Relaxed point defects in Hf5Rh2In4 (Pbam)

Each is one defect in a periodic cell, named by the atoms that it adds and removes. Nearby atoms may have rearranged, and its site needn't be the most stable one. Unless it was free, the lattice is the bulk crystal's, which may come from another functional.

One interstitial O atom (Hf20In16ORh8), relaxed in r2SCAN with the lattice free:
45
Lattice="0 0 -6.6423 0.0649 -7.6253 0 -17.4761 0.1484 16.6057" pbc="T T T"
In -1.391 -1.983 -4.989
Hf -1.252 -4.766 -3.375
In -2.521 -7.042 -1.667
Rh -3.313 -4.115 -1.667
In -1.189 -2.222 -1.667
Hf -4.794 -5.702 -0.02
Hf -1.252 -4.766 0.04
Hf -3.904 -1.909 -0.021
In -2.568 -6.974 1.654
In -7.499 -6.025 1.654
Rh -3.366 -4.104 1.654
In -6.109 -3.283 1.654
Rh -5.363 -0.298 1.654
Hf -10.066 -6.477 3.315
Hf -4.794 -5.702 3.327
Hf -8.693 -3.729 3.314
Hf -3.904 -1.909 3.328
Hf -7.32 -0.982 3.314
Rh -12.023 -7.161 4.975
In -7.504 -6.03 4.975
In -11.277 -4.176 4.975
In -6.106 -3.288 4.975
In -9.887 -1.434 4.975
Rh -5.356 -0.29 4.975
Hf -10.066 -6.477 6.635
Hf -13.482 -5.55 6.649
Hf -8.693 -3.729 6.635
Hf -12.592 -1.757 6.648
Hf -7.32 -0.982 6.636
Rh -12.03 -7.169 8.296
In -11.28 -4.171 8.296
Rh -14.073 -3.344 8.296
In -9.882 -1.429 8.296
In -14.865 -0.417 8.296
Hf -13.482 -5.549 9.943
Hf -12.592 -1.757 9.944
Hf -16.134 -2.693 10.003
In -15.995 -5.476 11.617
O -17.431 -3.655 11.617
Rh -14.02 -3.354 11.617
In -14.818 -0.485 11.617
Hf -16.134 -2.693 13.231
Hf -17.399 -7.468 13.285
In -16.197 -5.237 14.938
Hf -17.399 -7.468 16.592
